Relaxed structures from a DFT study of these cases:
- HfCl4 adsorbed on a full inhibitor layer of butyltrihydroxysilane (bound by Si(nBu)(OH)3 + NH2* → SiC4H11O3* + NH3; 3.4 per nm²) on amorphous Si3N4 with 4.3 NH2 and 4.3 NH per nm²
- the reaction [C4H10O3Si]H* + HfCl4 → [C4H10O3Si]HfCl3* + HCl at a full inhibitor layer of butyltrihydroxysilane (bound by Si(nBu)(OH)3 + NH2* → SiC4H11O3* + NH3; 3.4 per nm²) on amorphous Si3N4 with 4.3 NH2 and 4.3 NH per nm²
- the reaction N-H* + HfCl4 → N-HfCl3* + HCl at a full inhibitor layer of butyltrihydroxysilane (bound by Si(nBu)(OH)3 + NH2* → SiC4H11O3* + NH3; 3.4 per nm²) on amorphous Si3N4 with 4.3 NH2 and 4.3 NH per nm²
- HfCl4 adsorbed on a full inhibitor layer of butyltrihydroxysilane (bound by Si(nBu)(OH)3 + NH2* → SiC4H11O3* + NH3; 3.4 per nm²), less one molecule per cell, on amorphous Si3N4 with 4.3 NH2 and 4.3 NH per nm²
- the reaction N-H* + HfCl4 → N-HfCl3* + HCl at a full inhibitor layer of butyltrihydroxysilane (bound by Si(nBu)(OH)3 + NH2* → SiC4H11O3* + NH3; 3.4 per nm²), less one molecule per cell, on amorphous Si3N4 with 4.3 NH2 and 4.3 NH per nm²
- the reaction [C4H10O3Si]H* + HfCl4 → [C4H10O3Si]HfCl3* + HCl at a full inhibitor layer of butyltrihydroxysilane (bound by Si(nBu)(OH)3 + NH2* → SiC4H11O3* + NH3; 3.4 per nm²), less one molecule per cell, on amorphous Si3N4 with 4.3 NH2 and 4.3 NH per nm²

They can include metastable forms and reference structures, such as a clean host or a free molecule. Learned potentials proposed many of the starting structures, and made any amorphous part.

A slab (C12H55N43O9Si34), relaxed in r2SCAN+rVV10 with the first 39 atoms held:
153
Lattice="10.7284 0 0 0.5929 10.8538 0 0 0 27.5" pbc="T T F"
H 2.188 4.547 6
H 5.754 2.33 6.18
H 10.494 4.261 6.169
H 3.997 7.335 6.398
H 6.981 8.052 6.417
H 3.483 2.948 6.589
H 6.258 10.457 6.727
H 5.228 4.859 6.786
Si 1.007 4.577 6.898
H 1.956 8.568 7.009
H 10.335 1.802 7.178
N 3.734 6.919 7.282
Si 5.192 1.868 7.478
N 3.711 2.662 7.536
N 8.811 6.255 7.483
H 2.967 10.382 7.474
N 5.474 0.144 7.553
H 8.732 0.884 7.605
H 11.187 8.916 7.608
N 0.959 6.191 7.706
Si 7.428 7.49 7.714
N 8.138 0.096 7.828
Si 4.791 5.75 7.882
Si 2.231 7.385 7.867
N 10.335 8.554 8.019
N 1.193 3.546 8.275
Si 10.277 6.88 8.401
N 3.258 10.443 8.433
Si 10.619 2.415 8.501
N 6.178 6.616 8.522
Si 6.697 0.455 8.707
N 6.376 2.136 8.839
Si 2.889 3.427 8.774
Si 9.291 9.658 8.783
Si 8.696 4.95 8.914
N 7.897 8.588 8.904
N 9.094 3.269 8.985
N 3.942 4.813 9.137
N 2.371 7.853 9.543
Si 2.261 0.798 9.613
N 0.541 1.14 9.555
Si 3.48 9.262 9.638
Si 7.496 3.029 9.848
N 9.801 5.954 9.787
N 7.274 4.741 9.892
N 3.084 2.259 9.994
N 4.978 8.651 10.035
Si 6.641 8.919 10.038
Si 6.42 6.198 10.214
N 7.097 10.533 10.342
N 9.636 10.532 10.31
Si 3.923 5.089 10.824
N 3.402 10.563 10.82
Si 10.513 0.281 10.884
Si 1.967 7.049 11.089
N 7.031 7.589 11.09
N 5.006 6.284 11.228
N 2.293 5.33 11.264
N 7.787 2.471 11.473
Si 10.029 5.748 11.454
Si 8.414 10.357 11.514
Si 3.656 2.443 11.621
N 4.627 3.792 11.618
Si 4.707 7.932 11.634
N 0.949 9.698 11.611
N 11.108 7.059 11.716
N 10.519 4.125 11.86
N 3.027 7.982 12.128
N 4.73 1.26 12.243
N 10.477 1.36 12.256
Si 9.42 2.771 12.299
N 8.958 8.868 12.346
Si 4.373 10.701 12.264
Si 1.451 4.251 12.37
Si 10.625 8.563 12.373
H 5.056 4.041 12.506
N 8.735 6.047 12.53
Si 7.915 7.52 12.526
Si 6.443 1.778 12.581
N 2.203 2.685 12.556
N 5.253 9.266 12.631
Si 2.141 9.342 12.801
N 7.377 0.39 12.902
Si 1.259 1.392 13.199
H 8.55 5.34 13.233
N 2.922 10.806 13.338
H 5.395 9.1 13.621
H 7.872 10.697 13.751
N 6.179 2.845 13.874
N 9.023 3.189 13.935
O 1.502 4.935 13.865
O 7.064 7.573 13.912
N 0.862 8.729 13.857
H 6.881 3.489 14.201
H 5.318 2.861 14.403
H 9.837 3.54 14.428
H 1.034 7.898 14.414
H 8.633 2.429 14.483
O 3.946 5.837 14.574
O 0.841 1.737 14.75
H 10.863 9.871 14.877
H 4.298 6.605 15.04
Si 2.595 5.071 15.079
H 2.443 2.872 15.362
O 3.093 3.571 15.517
Si 7.199 8.077 15.451
O 10.503 10.577 15.503
O 7.799 9.586 15.586
H 2.887 10.607 15.614
H 8.741 9.82 15.672
H 9.114 6.672 15.927
O 5.6 8.175 15.866
Si 0.379 0.731 15.988
H 0.822 6.435 16.087
H 7.615 5.85 16.273
C 8.138 6.806 16.412
O 2.322 10.738 16.39
C 1.742 5.975 16.471
H 2.835 7.845 16.53
H 5.364 8.706 16.63
H 9.589 2.264 17.087
H 1.404 5.214 17.186
C 2.569 7.029 17.214
C 10.539 1.8 17.383
H 0.533 2.621 17.461
H 3.518 6.59 17.549
C 8.336 7.086 17.903
H 8.914 8.01 18.03
H 9.999 5.753 18.128
H 0.91 8.083 18.076
H 10.243 10.057 18.091
H 8.392 0.39 18.34
H 7.366 7.268 18.384
C 1.846 7.621 18.417
H 8.452 5.032 18.519
H 2.931 9.489 18.503
C 9.045 5.947 18.629
C 10.376 1.118 18.748
C 9.33 0.009 18.76
H 0.611 0.707 19.069
H 1.558 6.809 19.095
C 2.689 8.65 19.158
H 10.1 1.871 19.496
H 3.623 8.204 19.511
H 2.166 9.047 20.031
C 9.285 6.241 20.102
H 9.902 7.134 20.225
H 8.927 9.519 20.152
C 9.678 10.311 20.157
H 9.794 5.414 20.599
H 8.343 6.416 20.626
H 10.596 9.897 20.581
H 8.738 0.243 20.832

A slab (C12Cl4H55HfN43O9Si34), relaxed in r2SCAN+rVV10 with the first 39 atoms held:
158
Lattice="10.7284 0 0 0.5929 10.8538 0 0 0 27.5" pbc="T T F"
H 2.188 4.547 6
H 5.754 2.33 6.18
H 10.494 4.261 6.169
H 3.997 7.335 6.398
H 6.981 8.052 6.417
H 3.483 2.948 6.589
H 6.258 10.457 6.727
H 5.228 4.859 6.786
Si 1.007 4.577 6.898
H 1.956 8.568 7.009
H 10.335 1.802 7.178
N 3.734 6.919 7.282
Si 5.192 1.868 7.478
N 3.711 2.662 7.536
N 8.811 6.255 7.483
H 2.967 10.382 7.474
N 5.474 0.144 7.553
H 8.732 0.884 7.605
H 11.187 8.916 7.608
N 0.959 6.191 7.706
Si 7.428 7.49 7.714
N 8.138 0.096 7.828
Si 4.791 5.75 7.882
Si 2.231 7.385 7.867
N 10.335 8.554 8.019
N 1.193 3.546 8.275
Si 10.277 6.88 8.401
N 3.258 10.443 8.433
Si 10.619 2.415 8.501
N 6.178 6.616 8.522
Si 6.697 0.455 8.707
N 6.376 2.136 8.839
Si 2.889 3.427 8.774
Si 9.291 9.658 8.783
Si 8.696 4.95 8.914
N 7.897 8.588 8.904
N 9.094 3.269 8.985
N 3.942 4.813 9.137
N 2.371 7.853 9.543
Si 2.271 0.794 9.617
N 0.551 1.142 9.552
Si 3.484 9.261 9.631
Si 7.493 3.028 9.847
N 9.798 5.966 9.786
N 7.279 4.746 9.901
N 3.088 2.258 9.993
N 4.981 8.635 9.996
Si 6.635 8.933 10.029
Si 6.414 6.198 10.215
N 7.102 10.54 10.338
N 9.643 10.547 10.295
Si 3.924 5.076 10.827
N 3.431 10.556 10.816
Si 10.525 0.273 10.872
Si 1.979 7.053 11.099
N 6.972 7.615 11.126
N 5.002 6.273 11.235
N 2.301 5.329 11.291
Si 10.032 5.754 11.449
N 7.785 2.46 11.465
Si 8.428 10.357 11.499
Si 3.667 2.442 11.618
N 4.647 3.782 11.603
Si 4.755 7.94 11.613
N 0.975 9.685 11.577
N 0.393 7.05 11.745
N 10.507 4.113 11.805
N 3.062 7.973 12.138
N 4.741 1.263 12.245
N 10.475 1.352 12.248
Si 9.419 2.766 12.275
N 8.987 8.857 12.278
Si 4.38 10.711 12.283
Si 1.425 4.235 12.353
Si 10.65 8.576 12.378
H 5.052 4.017 12.508
N 8.733 6.056 12.528
Si 7.924 7.548 12.527
Si 6.453 1.765 12.582
N 2.211 2.693 12.554
N 5.248 9.277 12.621
Si 2.165 9.354 12.786
N 7.376 0.362 12.897
H 8.378 5.263 13.055
Si 1.259 1.389 13.184
N 2.908 10.831 13.309
H 5.762 9.177 13.486
N 6.201 2.862 13.85
N 0.893 8.775 13.843
H 7.986 10.705 13.777
N 9.025 3.236 13.892
O 1.349 4.867 13.88
H 4.001 6.244 14.02
O 7.156 7.698 13.968
H 6.904 3.494 14.194
H 9.838 3.585 14.387
H 1.002 7.966 14.443
H 8.596 2.523 14.47
H 5.418 2.77 14.479
O 3.92 5.387 14.453
O 0.828 1.809 14.715
H 9.453 6.4 14.665
Si 2.455 5.027 15.075
H 0.66 9.874 15.099
H 2.009 2.863 15.249
O 9.419 7.149 15.272
Si 7.979 7.941 15.396
O 8.343 9.533 15.517
O 2.635 3.474 15.719
H 9.252 9.799 15.731
Cl 4.504 0.425 15.862
H 1.011 6.791 15.94
O 11.169 10.442 15.899
H 3.153 0.397 16.15
Si 0.491 1.049 16.164
H 3.342 7.725 16.286
C 1.819 6.183 16.36
H 9.078 2.112 16.543
H 6.47 6.399 16.522
C 6.878 7.388 16.765
H 6.019 8.072 16.761
O 1.976 1.052 16.886
C 2.863 7.078 17.035
C 10 2.035 17.133
H 1.319 5.576 17.124
Cl 5.269 3.727 17.192
H 10.356 3.062 17.279
H 3.67 6.465 17.456
Hf 3.333 2.403 17.62
H 9.335 6.34 17.605
H 1.454 8.556 17.694
C 2.252 7.942 18.129
H 3.778 9.479 18.077
H 8.046 5.284 18.154
C 7.52 7.366 18.162
H 9.33 0.366 18.338
C 8.539 6.244 18.35
H 7.997 8.332 18.369
C 9.653 1.403 18.49
H 7.679 2.248 18.57
C 3.283 8.831 18.804
Cl 1.983 3.761 18.949
H 1.774 7.289 18.868
H 6.733 7.255 18.915
H 10.551 1.357 19.118
C 8.556 2.166 19.223
Cl 4.256 1.116 19.334
H 4.059 8.236 19.294
H 8.899 3.19 19.408
H 2.834 9.478 19.558
C 9.147 6.239 19.746
H 9.89 5.447 19.858
H 9.644 7.19 19.957
H 7.775 0.497 20.363
C 8.156 1.506 20.535
H 8.382 6.089 20.511
H 7.372 2.071 21.039
H 9.008 1.431 21.215

A slab (C12Cl3H54HfN43O9Si34), relaxed in r2SCAN+rVV10 with the first 39 atoms held:
156
Lattice="10.7284 0 0 0.5929 10.8538 0 0 0 27.5" pbc="T T F"
H 2.188 4.547 6
H 5.754 2.33 6.18
H 10.494 4.261 6.169
H 3.997 7.335 6.398
H 6.981 8.052 6.417
H 3.483 2.948 6.589
H 6.258 10.457 6.727
H 5.228 4.859 6.786
Si 1.007 4.577 6.898
H 1.956 8.568 7.009
H 10.335 1.802 7.178
N 3.734 6.919 7.282
Si 5.192 1.868 7.478
N 3.711 2.662 7.536
N 8.811 6.255 7.483
H 2.967 10.382 7.474
N 5.474 0.144 7.553
H 8.732 0.884 7.605
H 11.187 8.916 7.608
N 0.959 6.191 7.706
Si 7.428 7.49 7.714
N 8.138 0.096 7.828
Si 4.791 5.75 7.882
Si 2.231 7.385 7.867
N 10.335 8.554 8.019
N 1.193 3.546 8.275
Si 10.277 6.88 8.401
N 3.258 10.443 8.433
Si 10.619 2.415 8.501
N 6.178 6.616 8.522
Si 6.697 0.455 8.707
N 6.376 2.136 8.839
Si 2.889 3.427 8.774
Si 9.291 9.658 8.783
Si 8.696 4.95 8.914
N 7.897 8.588 8.904
N 9.094 3.269 8.985
N 3.942 4.813 9.137
N 2.371 7.853 9.543
Si 2.27 0.794 9.617
N 0.55 1.14 9.552
Si 3.484 9.261 9.633
Si 7.493 3.028 9.843
N 9.797 5.967 9.786
N 7.279 4.746 9.902
N 3.087 2.258 9.992
N 4.981 8.636 10.002
Si 6.635 8.933 10.03
Si 6.414 6.199 10.215
N 7.103 10.54 10.339
N 9.644 10.538 10.297
Si 3.924 5.077 10.827
N 3.428 10.557 10.817
Si 10.523 0.27 10.873
Si 1.979 7.055 11.101
N 6.979 7.612 11.121
N 5.004 6.274 11.236
N 2.301 5.331 11.289
Si 10.037 5.757 11.448
N 7.785 2.456 11.456
Si 8.428 10.357 11.503
Si 3.662 2.438 11.619
N 4.638 3.781 11.605
Si 4.749 7.939 11.618
N 0.973 9.689 11.595
N 0.394 7.054 11.743
N 10.515 4.118 11.803
N 3.058 7.975 12.141
N 10.465 1.353 12.241
N 4.738 1.263 12.252
Si 9.418 2.772 12.261
N 8.986 8.859 12.288
Si 4.374 10.71 12.286
Si 1.432 4.233 12.352
Si 10.649 8.575 12.386
H 5.05 4.011 12.508
N 8.746 6.062 12.538
Si 7.924 7.547 12.525
Si 6.454 1.768 12.574
N 2.202 2.681 12.551
N 5.248 9.278 12.623
Si 2.162 9.35 12.806
N 7.375 0.366 12.899
H 8.386 5.262 13.052
Si 1.244 1.381 13.182
N 2.907 10.829 13.318
H 5.751 9.175 13.493
N 6.206 2.89 13.821
H 7.975 10.709 13.779
N 9.018 3.269 13.866
O 1.391 4.858 13.884
N 0.885 8.763 13.858
O 7.147 7.688 13.96
H 6.911 3.532 14.144
H 4.08 6.229 14.168
H 9.826 3.632 14.359
H 8.583 2.572 14.457
H 5.449 2.763 14.475
O 3.969 5.331 14.499
H 0.991 7.958 14.466
O 0.777 1.804 14.702
H 9.404 6.406 14.651
Si 2.501 4.934 15.088
H 0.651 9.899 15.129
H 1.986 2.774 15.174
O 9.336 7.063 15.356
Si 7.933 7.926 15.41
O 8.34 9.504 15.535
O 2.684 3.338 15.611
H 9.258 9.762 15.723
O 11.111 10.458 15.913
H 2.868 7.866 15.97
Cl 4.861 0.685 16.1
Si 0.298 1.126 16.158
H 0.835 6.346 16.156
H 8.735 1.971 16.293
C 1.839 6.003 16.437
H 6.281 6.477 16.448
C 6.731 7.441 16.72
H 5.917 8.178 16.656
C 2.714 7.197 16.832
C 9.617 2.028 16.942
O 1.641 1.313 17.061
H 9.846 3.094 17.067
H 3.709 6.842 17.118
Hf 3.42 2.065 17.32
H 1.693 5.374 17.324
H 3.272 9.772 17.588
Cl 4.529 4.153 17.739
H 9.077 6.286 17.734
H 1.143 8.405 17.658
C 2.109 7.998 17.976
H 7.692 5.28 18.117
H 9.008 0.346 18.157
H 7.191 2.086 18.188
C 7.266 7.379 18.157
C 9.227 1.411 18.297
C 8.211 6.204 18.398
H 7.774 8.318 18.41
C 3.024 9.121 18.429
H 1.904 7.318 18.81
H 3.962 8.73 18.833
C 8.01 2.091 18.917
H 6.423 7.297 18.851
H 10.073 1.462 18.991
H 8.245 3.144 19.103
H 2.563 9.742 19.197
Cl 3.682 1.363 19.535
C 8.677 6.117 19.844
H 7.261 0.388 20.026
H 9.357 5.277 19.998
H 9.205 7.027 20.14
C 7.554 1.425 20.206
H 7.831 5.988 20.523
H 6.693 1.94 20.634
H 8.353 1.422 20.952
